Relaxed point defects in MnTa3O6 (P6322)

Each is one defect in a periodic cell, named by the atoms that it adds and removes. Nearby atoms may have rearranged, and its site needn't be the most stable one. Unless it was free, the lattice is the bulk crystal's, which may come from another functional.

One O vacancy (Mn8O47Ta24, net moment 37.3 μB), relaxed in r2SCAN:
79
Lattice="-10.1371 0 0 5.0685 -8.7789 0 0 0 10.9549" pbc="T T T"
Ta 1.661 -8.757 0.011
Ta -5.892 -7.33 0.035
Ta -0.809 -7.312 0.014
Ta 1.7 -5.818 0.021
Ta -5.944 -4.415 0.046
Ta -0.867 -4.39 0.026
Ta -8.421 -2.94 0.018
Ta -5.926 -1.399 0.006
Ta -0.817 -1.425 0.013
Ta -8.48 -0.017 0.019
Ta -3.385 -5.801 0.055
O -4.208 -7.254 1.299
O 0.835 -7.271 1.274
O -6.721 -5.854 1.302
O -1.658 -5.862 1.285
O 0.821 -4.409 1.285
O -6.72 -2.88 1.276
O -1.71 -2.866 1.27
O -9.244 -1.476 1.278
O -4.167 -1.516 1.251
O -6.791 -0.01 1.274
O -1.729 -0.035 1.278
Mn -5.11 -5.927 2.735
Mn 0.005 -5.843 2.752
Mn -7.596 -1.466 2.751
Mn -2.523 -1.44 2.762
O -5.904 -7.278 4.22
O -0.83 -7.272 4.229
O -3.437 -5.872 4.21
O 1.641 -5.873 4.229
O -5.874 -4.44 4.207
O -0.806 -4.425 4.225
O -8.437 -2.88 4.226
O -3.364 -2.876 4.22
O -5.961 -1.477 4.224
O -0.888 -1.48 4.232
O -8.411 -0.041 4.228
O -3.342 -0.034 4.233
Ta -4.239 -7.353 5.479
Ta 0.826 -7.351 5.49
Ta -1.709 -5.825 5.476
Ta 3.36 -5.825 5.477
Ta -4.187 -4.392 5.467
Ta 0.883 -4.393 5.484
Ta -6.773 -2.964 5.475
Ta -1.708 -2.962 5.483
Ta -4.242 -1.436 5.485
Ta 0.828 -1.435 5.488
Ta -6.721 -0.001 5.487
Ta -1.653 -0.006 5.491
O -3.342 -8.744 6.742
O 1.727 -8.746 6.747
O -0.897 -7.3 6.742
O 4.178 -7.302 6.739
O -3.372 -5.9 6.73
O 1.706 -5.903 6.742
O -5.874 -4.365 6.726
O -0.81 -4.359 6.738
O -3.428 -2.921 6.733
O 1.646 -2.918 6.74
O -5.903 -1.521 6.737
O -0.83 -1.519 6.745
Mn -2.549 -7.281 8.225
Mn 2.552 -7.309 8.228
Mn -5.068 -2.954 8.216
Mn 0.01 -2.943 8.225
O -1.731 -8.707 9.716
O 3.348 -8.73 9.714
O -4.167 -7.277 9.732
O 0.897 -7.294 9.708
O -1.721 -5.885 9.722
O 3.385 -5.89 9.727
O -4.265 -4.326 9.72
O 0.824 -4.339 9.712
O -6.663 -2.909 9.722
O -1.632 -2.92 9.702
O -4.264 -1.525 9.701
O 0.836 -1.504 9.711
Ta -3.319 -2.917 10.949
